Relaxed point defects in ZnGa4As4S (R3m)

Each is one defect in a periodic cell, named by the atoms that it adds and removes. Nearby atoms may have rearranged, and its site needn't be the most stable one. Unless it was free, the lattice is the bulk crystal's, which may come from another functional.

Ga in place of one S atom (As28Ga29S6Zn7, charge -2, atomic moments summing to 0.6 μB), loosely relaxed in r2SCAN:
70
Lattice="-7.9538 -6.8882 0 1.9885 -10.3323 0 0 -2.2961 16.2037" pbc="T T T"
Zn -5.902 -10.378 0.003
Zn -1.947 -10.267 0.009
Zn -3.963 -6.89 0.005
Zn -7.831 -6.902 0.11
Zn 0.087 -6.763 0.099
Ga -5.878 -14.894 0.556
S -0.014 -11.484 0.801
S -3.889 -11.446 0.786
S -5.874 -8.136 0.805
S -1.989 -7.995 0.812
S -3.907 -4.593 0.782
S -0.011 -4.46 0.801
Ga -6.153 -15.029 2.894
Ga -4.038 -11.514 3.107
Ga -0.059 -11.492 3.116
Ga -2.029 -8.063 3.127
Ga -5.976 -8.022 3.124
Ga -4.032 -4.626 3.102
Ga 0.003 -4.586 3.119
As -4.048 -16.064 3.901
As -5.999 -12.707 3.893
As -2.025 -12.665 3.91
As -4.009 -9.219 3.936
As -2.003 -5.751 3.901
As -0.018 -2.288 3.91
As -0.077 -9.235 3.986
Ga -3.983 -16.079 6.342
Ga -5.983 -12.616 6.334
Ga -2.018 -12.643 6.37
Ga -3.988 -9.194 6.391
Ga -0.048 -9.207 6.412
Ga -1.994 -5.743 6.361
Ga -0.007 -2.279 6.362
As -5.968 -17.221 7.209
As -3.996 -13.789 7.199
As -2.01 -10.367 7.247
As -5.974 -10.335 7.208
As -3.976 -6.894 7.198
As 0.001 -6.898 7.196
As -1.983 -3.441 7.182
Ga -1.975 -3.425 9.644
Ga -5.972 -17.22 9.671
Ga -3.99 -13.775 9.661
Ga -5.972 -10.327 9.67
Ga -2.001 -10.347 9.705
Ga -3.991 -6.882 9.659
Ga -0.008 -6.892 9.655
As -1.963 -14.909 10.444
As -5.965 -14.929 10.495
As -3.984 -11.493 10.512
As 0.014 -11.484 10.523
As -5.963 -8.039 10.502
As -1.997 -8.038 10.479
As 0.006 -4.605 10.477
Ga -1.954 -14.889 12.904
Ga -1.994 -8.026 12.949
Ga 0.006 -4.584 12.949
Ga -5.965 -14.935 12.975
Ga -3.98 -11.479 12.985
Ga 0.029 -11.455 13.012
Ga -5.983 -8.028 12.986
As -3.902 -16.037 13.704
As -5.955 -12.641 13.787
As -1.964 -12.616 13.785
As -3.972 -9.182 13.786
As -0.016 -9.154 13.809
As -1.975 -5.732 13.767
As 0.018 -2.332 13.822
Zn -3.905 -16.033 16.129
Zn -1.993 -5.69 16.194

Ga in place of one Zn atom (As28Ga29S7Zn6, charge +1), relaxed in r2SCAN:
70
Lattice="-7.9538 -6.8882 0 1.9885 -10.3323 0 0 -2.2961 16.2037" pbc="T T T"
S -5.965 -14.978 0.799
S -3.97 -11.487 0.813
S 0.043 -11.46 0.799
S -6.003 -8.02 0.797
S -2.004 -8.034 0.822
S -3.961 -4.58 0.821
S 0.002 -4.612 0.821
Ga -3.99 -11.477 3.138
Ga -2.006 -8.03 3.149
Ga -3.978 -4.584 3.146
Ga -0.006 -4.597 3.147
Ga -5.976 -14.94 3.159
Ga 0.004 -11.47 3.162
Ga -5.986 -8.024 3.159
As -5.962 -12.642 3.931
As -1.986 -12.623 3.927
As -3.984 -9.189 3.929
As -0.007 -9.186 3.945
As -5.959 -5.738 3.941
As -1.986 -5.743 3.94
As 0.003 -2.304 3.942
Ga -3.983 -16.071 6.414
Ga -5.974 -12.634 6.409
Ga -1.99 -12.622 6.406
Ga -3.986 -9.179 6.407
Ga -0.01 -9.182 6.418
Ga -1.997 -5.736 6.411
Ga -0.006 -2.297 6.416
As -5.963 -17.226 7.225
As -3.97 -13.779 7.216
As -5.961 -10.339 7.221
As -1.987 -10.335 7.223
As -3.975 -6.892 7.228
As 0 -6.89 7.227
As -1.986 -3.447 7.228
Ga -5.97 -17.215 9.693
Ga -3.983 -13.772 9.683
Ga -5.966 -10.335 9.69
Ga -1.993 -10.327 9.691
Ga -3.98 -6.886 9.696
Ga -0.005 -6.884 9.694
Ga -2 -3.441 9.696
As -5.959 -14.924 10.51
As -1.988 -14.927 10.509
As -3.969 -11.485 10.507
As 0.007 -11.483 10.513
As -5.963 -8.044 10.509
As -1.982 -8.038 10.511
As 0.004 -4.59 10.511
Ga -5.965 -14.921 12.969
Ga -1.994 -14.92 12.967
Ga -3.984 -11.476 12.966
Ga -0.046 -11.453 12.974
Ga -5.929 -8.012 12.97
Ga -1.991 -8.033 12.97
Ga -0.005 -4.636 12.972
As -3.969 -16.069 13.796
As -5.953 -12.634 13.798
As -1.992 -12.634 13.793
As -3.964 -9.191 13.798
As 0.009 -9.177 13.794
As -1.991 -5.746 13.794
As 0.007 -2.299 13.755
Zn -3.942 -16.072 16.192
Zn -5.975 -12.675 16.195
Zn -2.027 -12.594 16.189
Zn -0.049 -9.18 16.189
Zn -3.956 -9.146 16.194
Zn -1.969 -5.764 16.191
Ga 0.001 -2.3 16.166

Ga in place of one Zn atom (As28Ga29S7Zn6, charge -1), relaxed in r2SCAN:
70
Lattice="-7.9538 -6.8882 0 1.9885 -10.3323 0 0 -2.2961 16.2037" pbc="T T T"
Ga -5.945 -17.264 0.547
S -5.957 -14.558 0.816
S -0.366 -11.657 0.816
S -3.995 -11.503 0.824
S -5.571 -8.259 0.821
S -1.864 -8.026 0.801
S -4.016 -4.683 0.801
S -0.058 -4.501 0.799
Ga -5.973 -14.869 3.083
Ga -3.996 -11.482 3.139
Ga -0.063 -11.501 3.079
Ga -5.915 -8.066 3.074
Ga -1.974 -8.035 3.118
Ga -4.002 -4.605 3.118
Ga -0.019 -4.568 3.116
As 0.023 -9.198 3.886
As -5.987 -5.763 3.882
As -1.99 -5.74 3.919
As 0.002 -2.268 3.87
As -2.014 -12.655 3.953
As -5.982 -12.603 3.958
As -3.936 -9.198 3.96
Ga -0.009 -2.287 6.344
Ga -3.996 -16.081 6.353
Ga -5.984 -12.605 6.405
Ga -2.009 -12.641 6.404
Ga -3.965 -9.186 6.413
Ga 0 -9.186 6.361
Ga -1.998 -5.734 6.391
As -5.966 -17.232 7.204
As -3.992 -13.792 7.204
As -5.969 -10.316 7.218
As -1.968 -10.348 7.223
As -3.983 -6.885 7.212
As -0.001 -6.892 7.21
As -1.978 -3.443 7.21
Ga -5.974 -17.223 9.68
Ga -3.987 -13.78 9.669
Ga -5.983 -10.315 9.685
Ga -1.977 -10.338 9.693
Ga -4.006 -6.882 9.685
Ga -0.007 -6.872 9.684
Ga -1.981 -3.433 9.682
As -5.965 -14.928 10.494
As -1.98 -14.918 10.491
As -3.977 -11.484 10.48
As 0.019 -11.488 10.543
As -5.977 -8.039 10.539
As -1.991 -8.034 10.474
As 0.006 -4.584 10.537
Ga -1.994 -8.028 12.932
Ga -5.971 -14.919 12.964
Ga -1.996 -14.915 12.963
Ga -3.981 -11.474 12.951
Ga 0.039 -11.498 13.042
Ga -6.007 -8.052 13.038
Ga -0.007 -4.543 13.036
As -3.967 -16.065 13.786
As -5.955 -12.637 13.779
As -1.996 -12.623 13.784
As -3.955 -9.186 13.774
As -0.001 -9.171 13.775
As -1.992 -5.752 13.773
As 0.012 -2.298 13.996
Zn -3.93 -16.034 16.193
Zn -5.939 -12.714 16.187
Zn -2.101 -12.61 16.194
Zn -3.836 -9.245 16.179
Zn 0.018 -9.052 16.182
Zn -2.11 -5.791 16.183

S in place of one As atom (As63Ga64S17Zn16, charge +1), relaxed in r2SCAN:
160
Lattice="-15.9077 0 0 -7.9538 -13.7764 0 -7.9538 4.5921 16.2037" pbc="T T T"
Zn -19.873 -13.766 0.013
Zn -15.907 -13.773 0.001
Zn -11.942 -13.77 0.014
Zn -21.861 -10.326 0.012
Zn -17.89 -10.327 0.001
Zn -13.927 -10.329 0.003
Zn -9.958 -10.328 0.014
Zn -19.88 -6.891 0.001
Zn -15.906 -6.895 0.001
Zn -11.934 -6.89 0.001
Zn -7.954 -6.886 0.005
Zn -17.891 -3.459 0.012
Zn -13.918 -3.457 0.013
Zn -9.938 -3.445 0.004
Zn -5.965 -3.447 0.004
S -19.88 -11.476 0.817
S -15.909 -11.48 0.821
S -11.937 -11.48 0.819
S -7.954 -11.5 0.778
S -17.893 -8.036 0.821
S -13.919 -8.038 0.821
S -9.944 -8.037 0.817
S -5.964 -8.036 0.818
S -15.904 -4.598 0.817
S -11.929 -4.594 0.817
S -7.953 -4.593 0.824
S -3.974 -4.595 0.817
S -13.933 -1.139 0.78
S -9.941 -1.147 0.817
S -5.966 -1.149 0.816
S -1.972 -1.142 0.78
Ga -23.861 -11.49 3.123
Ga -19.885 -11.48 3.141
Ga -15.909 -11.481 3.143
Ga -11.931 -11.481 3.143
Ga -21.874 -8.037 3.141
Ga -17.897 -8.035 3.143
Ga -13.919 -8.037 3.143
Ga -9.943 -8.038 3.141
Ga -19.884 -4.592 3.141
Ga -15.907 -4.592 3.141
Ga -11.931 -4.593 3.141
Ga -7.954 -4.592 3.148
Ga -17.888 -1.145 3.124
Ga -13.926 -1.144 3.124
Ga -9.943 -1.148 3.14
Ga -5.965 -1.148 3.14
As -21.877 -12.629 3.938
As -17.899 -12.628 3.949
As -13.921 -12.628 3.949
As -9.94 -12.63 3.938
As -19.886 -9.183 3.948
As -15.909 -9.184 3.948
As -11.932 -9.185 3.949
As -7.956 -9.192 3.933
As -17.897 -5.738 3.948
As -13.921 -5.739 3.948
As -9.946 -5.742 3.949
As -15.909 -2.292 3.938
As -11.939 -2.292 3.934
As -3.972 -2.291 3.934
As -5.964 -5.741 3.95
As -7.955 -2.292 3.95
Ga -23.862 -9.187 6.405
Ga -19.887 -9.183 6.414
Ga -15.909 -9.185 6.414
Ga -11.929 -9.184 6.415
Ga -21.872 -5.742 6.42
Ga -17.899 -5.739 6.414
Ga -13.918 -5.74 6.414
Ga -9.944 -5.742 6.42
Ga -19.884 -2.294 6.405
Ga -15.909 -2.295 6.409
Ga -11.935 -2.296 6.406
Ga -7.956 -2.295 6.42
Ga -17.896 1.148 6.409
Ga -13.921 1.147 6.409
Ga -9.944 1.145 6.415
Ga -5.967 1.145 6.415
As -25.849 -10.332 7.229
As -21.876 -10.333 7.228
As -17.899 -10.333 7.231
As -13.921 -10.332 7.231
As -23.863 -6.891 7.231
As -19.882 -6.89 7.244
As -15.91 -6.887 7.229
As -11.936 -6.89 7.243
As -21.874 -3.442 7.23
As -17.899 -3.441 7.228
As -13.922 -3.443 7.228
As -9.947 -3.443 7.229
As -19.885 0 7.227
As -15.91 0.001 7.226
As -11.935 -0.001 7.229
As -7.957 0.005 7.243
Ga -25.842 -10.33 9.694
Ga -21.876 -10.331 9.693
Ga -17.906 -10.343 9.691
Ga -13.905 -10.34 9.691
Ga -23.859 -6.889 9.697
Ga -19.884 -6.889 9.711
Ga -15.906 -6.876 9.689
Ga -11.928 -6.888 9.71
Ga -21.873 -3.445 9.695
Ga -17.901 -3.442 9.693
Ga -13.914 -3.444 9.693
Ga -9.941 -3.447 9.695
Ga -19.883 -0.006 9.692
Ga -15.906 -0.002 9.693
Ga -11.929 -0.009 9.694
Ga -7.953 -0.003 9.71
As -25.85 -8.035 10.515
As -21.871 -8.036 10.516
As -17.876 -8.049 10.517
As -13.938 -8.047 10.517
As -23.862 -4.592 10.51
As -19.887 -4.592 10.516
As -15.91 -4.586 10.505
As -11.93 -4.593 10.516
As -13.92 -1.15 10.51
As -9.941 -1.15 10.516
As -21.873 -1.148 10.515
As -17.896 -1.147 10.51
As -19.877 2.293 10.505
As -15.906 2.294 10.51
As -11.937 2.291 10.504
As -7.952 2.318 10.519
Ga -25.847 -8.031 12.974
Ga -21.866 -8.03 12.975
Ga -17.936 -8.013 12.965
Ga -13.881 -8.02 12.967
Ga -23.859 -4.594 12.971
Ga -19.887 -4.6 12.974
Ga -15.905 -4.575 12.962
Ga -11.925 -4.601 12.974
Ga -21.877 -1.154 12.973
Ga -17.893 -1.15 12.973
Ga -13.913 -1.15 12.973
Ga -9.932 -1.15 12.975
Ga -19.866 2.287 12.962
Ga -15.902 2.294 12.973
Ga -11.938 2.283 12.961
Ga -7.944 2.257 12.969
As -27.847 -9.201 13.808
As -23.857 -9.187 13.797
As -19.872 -9.204 13.809
S -15.91 -9.184 13.784
As -25.85 -5.741 13.797
As -21.872 -5.739 13.798
As -17.873 -5.741 13.809
As -13.94 -5.745 13.807
As -23.861 -2.298 13.796
As -19.881 -2.297 13.797
As -15.904 -2.29 13.8
As -11.928 -2.298 13.797
As -17.889 1.145 13.799
As -13.919 1.146 13.799
As -21.86 1.162 13.808
As -9.943 1.167 13.807
Zn -7.954 4.591 16.197

As in place of one Ga atom (As65Ga63S16Zn16, charge +2), relaxed in r2SCAN:
160
Lattice="-15.9077 0 0 -7.9538 -13.7764 0 -7.9538 4.5921 16.2037" pbc="T T T"
Zn -17.866 -10.314 0.047
Zn -13.946 -10.317 0.045
Zn -9.941 -10.322 0
Zn -5.965 -10.322 0
Zn -15.907 -6.92 0.046
Zn -11.914 -6.875 0.01
Zn -7.956 -6.88 0
Zn -3.997 -6.877 0.014
Zn -13.909 -3.447 -0.001
Zn -9.934 -3.447 -0.001
Zn -5.97 -3.446 -0.001
Zn -1.995 -3.447 0.003
Zn -11.919 -0.004 -0.001
Zn -7.95 -0.021 0.01
Zn -3.982 -0.004 0.003
S -19.863 -11.468 0.79
S -15.907 -11.487 0.809
S -11.95 -11.469 0.791
S -7.953 -11.473 0.804
S -17.901 -8.033 0.809
S -13.915 -8.034 0.808
S -9.942 -8.033 0.815
S -5.97 -8.033 0.816
S -15.906 -4.614 0.79
S -11.926 -4.59 0.816
S -7.953 -4.592 0.817
S -3.98 -4.59 0.816
S -13.911 -1.15 0.804
S -9.938 -1.151 0.815
S -5.964 -1.151 0.816
S -1.991 -1.151 0.805
Ga -23.863 -11.474 3.129
Ga -19.88 -11.477 3.123
Ga -15.909 -11.479 3.145
Ga -11.937 -11.477 3.124
Ga -21.875 -8.034 3.14
Ga -17.899 -8.034 3.146
Ga -13.922 -8.036 3.145
Ga -9.944 -8.035 3.139
Ga -19.886 -4.591 3.14
Ga -15.908 -4.597 3.123
Ga -11.93 -4.591 3.14
Ga -7.955 -4.591 3.138
Ga -17.9 -1.15 3.129
Ga -13.915 -1.149 3.128
Ga -9.942 -1.148 3.14
Ga -5.966 -1.148 3.141
As -21.871 -12.626 3.917
As -17.897 -12.626 3.932
As -13.918 -12.626 3.932
As -9.945 -12.627 3.918
As -19.886 -9.185 3.932
As -15.91 -9.183 3.936
As -11.933 -9.185 3.932
As -7.955 -9.179 3.942
As -17.894 -5.738 3.932
As -13.92 -5.739 3.931
As -9.941 -5.739 3.942
As -5.967 -5.738 3.942
As -15.907 -2.298 3.918
As -11.927 -2.297 3.942
As -7.954 -2.296 3.942
As -3.98 -2.297 3.943
Ga -23.864 -9.184 6.408
Ga -19.886 -9.188 6.397
Ga -15.91 -9.182 6.403
Ga -11.935 -9.188 6.398
Ga -21.868 -5.742 6.405
Ga -17.892 -5.737 6.398
Ga -13.926 -5.737 6.397
Ga -9.951 -5.743 6.405
Ga -19.886 -2.293 6.409
Ga -15.91 -2.293 6.385
Ga -11.933 -2.294 6.409
Ga -7.955 -2.287 6.405
Ga -13.924 1.149 6.383
Ga -17.899 1.15 6.385
Ga -9.95 1.154 6.397
Ga -5.965 1.154 6.397
As -25.852 -10.335 7.212
As -21.874 -10.336 7.211
As -17.897 -10.33 7.216
As -13.922 -10.33 7.216
As -23.862 -6.876 7.229
As -19.878 -6.891 7.211
As -15.908 -6.887 7.217
As -11.939 -6.891 7.212
As -21.883 -3.448 7.23
As -17.893 -3.441 7.212
As -13.925 -3.441 7.212
As -9.934 -3.448 7.229
As -19.884 0.005 7.213
As -15.911 0.002 7.201
As -11.938 0.004 7.21
As -7.957 0.009 7.21
Ga -25.851 -10.353 9.672
Ga -21.874 -10.354 9.67
Ga -17.898 -10.332 9.678
Ga -13.918 -10.331 9.678
Ga -23.858 -6.954 9.692
Ga -19.866 -6.896 9.669
Ga -15.906 -6.884 9.679
Ga -11.944 -6.896 9.67
Ga -21.814 -3.41 9.692
Ga -17.877 -3.433 9.672
Ga -13.937 -3.432 9.672
Ga -9.999 -3.41 9.692
Ga -19.869 0.013 9.672
Ga -15.911 0 9.667
Ga -11.952 0.012 9.669
Ga -7.957 0.02 9.668
As -25.863 -8.05 10.489
As -21.852 -8.053 10.487
As -17.887 -8.039 10.5
As -13.923 -8.038 10.499
As -23.86 -4.592 10.482
As -19.861 -4.599 10.489
As -15.906 -4.592 10.504
As -11.95 -4.598 10.489
As -21.871 -1.124 10.487
As -17.893 -1.144 10.496
As -13.926 -1.144 10.496
As -9.949 -1.124 10.487
As -19.886 2.299 10.504
As -15.908 2.29 10.496
As -11.929 2.297 10.502
As -7.953 2.304 10.499
Ga -25.824 -8.096 12.934
Ga -21.886 -8.103 12.932
Ga -19.841 -4.547 12.934
Ga -11.971 -4.544 12.934
Ga -21.814 -1.132 12.932
Ga -10.011 -1.131 12.932
Ga -17.887 -8.037 12.958
Ga -13.917 -8.036 12.958
As -23.856 -4.589 12.963
Ga -15.905 -4.581 12.966
Ga -17.882 -1.138 12.957
Ga -13.94 -1.139 12.957
Ga -19.872 2.292 12.965
Ga -15.907 2.273 12.956
Ga -11.941 2.289 12.962
Ga -7.95 2.302 12.957
As -27.834 -9.174 13.792
As -23.856 -9.21 13.8
As -19.874 -9.178 13.796
As -15.901 -9.183 13.79
As -25.866 -5.751 13.787
As -21.847 -5.761 13.787
As -17.897 -5.746 13.793
As -13.909 -5.745 13.793
As -23.867 -2.265 13.787
As -19.868 -2.285 13.8
As -15.91 -2.294 13.794
As -11.953 -2.283 13.803
As -21.877 1.149 13.792
As -17.893 1.146 13.794
As -13.919 1.146 13.794
As -9.931 1.15 13.795
Zn -15.905 -9.183 16.201

As in place of one S atom (As65Ga64S15Zn16, charge -1), relaxed in r2SCAN:
160
Lattice="-15.9077 0 0 -7.9538 -13.7764 0 -7.9538 4.5921 16.2037" pbc="T T T"
Zn -19.881 -13.769 0
Zn -11.928 -13.772 -0.001
Zn -21.864 -10.33 0
Zn -17.893 -10.331 0
Zn -13.917 -10.332 0
Zn -9.944 -10.332 -0.001
Zn -15.907 -6.888 0
Zn -11.922 -6.881 0.006
Zn -7.955 -6.871 0.013
Zn -3.986 -6.879 0.008
Zn -9.937 -3.451 0.013
Zn -17.891 -3.45 0
Zn -13.923 -3.446 -0.001
Zn -5.984 -3.442 0.015
Zn -15.905 0.002 0.002
Zn -7.953 -0.01 0.006
S -19.882 -11.479 0.816
S -15.906 -11.48 0.814
S -11.928 -11.48 0.817
S -7.95 -11.481 0.814
S -9.959 -8.067 0.816
S -5.949 -8.064 0.816
S -17.895 -8.035 0.814
S -13.918 -8.037 0.814
S -15.906 -4.593 0.816
S -11.968 -4.591 0.817
As -7.957 -4.589 0.77
S -3.942 -4.588 0.816
S -13.919 -1.147 0.813
S -9.96 -1.118 0.816
S -5.945 -1.115 0.817
S -1.984 -1.147 0.814
Ga -23.862 -11.476 3.136
Ga -19.881 -11.478 3.138
Ga -15.908 -11.481 3.135
Ga -11.933 -11.477 3.138
Ga -21.871 -8.023 3.132
Ga -17.897 -8.035 3.136
Ga -13.921 -8.035 3.135
Ga -9.946 -8.023 3.131
Ga -19.892 -4.6 3.131
Ga -15.908 -4.595 3.138
Ga -11.922 -4.602 3.133
Ga -7.953 -4.592 3.121
Ga -9.927 -1.152 3.132
Ga -5.976 -1.15 3.134
Ga -17.898 -1.15 3.136
Ga -13.915 -1.149 3.135
As -21.874 -12.626 3.942
As -17.896 -12.628 3.946
As -13.921 -12.626 3.945
As -9.944 -12.627 3.942
As -19.887 -9.181 3.946
As -15.91 -9.183 3.937
As -11.934 -9.179 3.945
As -7.956 -9.178 3.937
As -17.898 -5.74 3.946
As -13.92 -5.74 3.947
As -15.908 -2.295 3.942
As -11.927 -2.297 3.935
As -3.98 -2.297 3.937
As -9.945 -5.74 3.968
As -5.963 -5.739 3.968
As -7.953 -2.293 3.969
Ga -23.864 -9.18 6.4
Ga -19.885 -9.182 6.408
Ga -15.91 -9.184 6.397
Ga -11.934 -9.182 6.408
Ga -21.863 -5.746 6.411
Ga -17.897 -5.741 6.408
Ga -13.919 -5.741 6.409
Ga -9.952 -5.744 6.411
Ga -19.889 -2.297 6.4
Ga -15.908 -2.295 6.407
Ga -11.927 -2.298 6.399
Ga -7.953 -2.285 6.413
Ga -17.898 1.149 6.407
Ga -13.92 1.15 6.407
Ga -9.941 1.149 6.408
Ga -5.969 1.149 6.408
As -25.852 -10.329 7.223
As -21.877 -10.328 7.223
As -17.896 -10.329 7.222
As -13.926 -10.329 7.22
As -23.863 -6.887 7.232
As -19.881 -6.889 7.24
As -15.909 -6.89 7.22
As -11.936 -6.889 7.24
As -21.874 -3.443 7.232
As -17.9 -3.441 7.223
As -13.918 -3.441 7.224
As -9.944 -3.442 7.233
As -19.887 0 7.223
As -15.91 0.002 7.227
As -11.932 -0.001 7.222
As -7.956 0.006 7.24
Ga -25.843 -10.334 9.691
Ga -21.877 -10.333 9.69
Ga -17.892 -10.33 9.684
Ga -13.921 -10.331 9.683
Ga -23.859 -6.891 9.696
Ga -19.88 -6.89 9.7
Ga -15.906 -6.892 9.683
Ga -11.931 -6.891 9.7
Ga -21.869 -3.443 9.696
Ga -17.895 -3.439 9.691
Ga -13.915 -3.439 9.691
Ga -9.942 -3.444 9.696
Ga -19.88 -0.004 9.691
Ga -15.905 0 9.695
Ga -11.932 -0.004 9.69
Ga -7.952 0.004 9.701
As -25.849 -8.038 10.514
As -21.871 -8.037 10.515
As -17.893 -8.036 10.51
As -13.921 -8.037 10.51
As -23.861 -4.592 10.512
As -19.881 -4.59 10.514
As -15.906 -4.596 10.486
As -11.932 -4.591 10.515
As -21.871 -1.145 10.514
As -17.894 -1.145 10.516
As -13.92 -1.146 10.517
As -9.944 -1.146 10.514
As -19.888 2.3 10.486
As -15.907 2.295 10.517
As -11.928 2.299 10.487
As -7.954 2.301 10.509
Ga -15.903 -4.595 12.947
Ga -19.883 2.296 12.948
Ga -11.925 2.296 12.948
Ga -25.842 -8.041 12.983
Ga -21.869 -8.04 12.984
Ga -17.889 -8.037 12.976
Ga -13.914 -8.037 12.976
Ga -23.858 -4.592 12.979
Ga -19.878 -4.587 12.982
Ga -11.929 -4.587 12.984
Ga -21.865 -1.148 12.983
Ga -17.878 -1.14 12.991
Ga -13.93 -1.14 12.992
Ga -9.944 -1.149 12.982
Ga -15.903 2.279 12.992
Ga -7.951 2.297 12.975
As -27.837 -9.186 13.791
As -23.857 -9.19 13.799
As -19.877 -9.186 13.79
As -15.903 -9.183 13.799
As -25.848 -5.74 13.797
As -21.869 -5.738 13.796
As -17.89 -5.741 13.79
As -13.919 -5.74 13.791
As -23.86 -2.294 13.797
As -19.876 -2.291 13.8
As -15.905 -2.327 13.788
As -11.935 -2.291 13.801
As -21.872 1.153 13.79
As -17.921 1.165 13.787
As -13.89 1.164 13.79
As -9.94 1.152 13.792
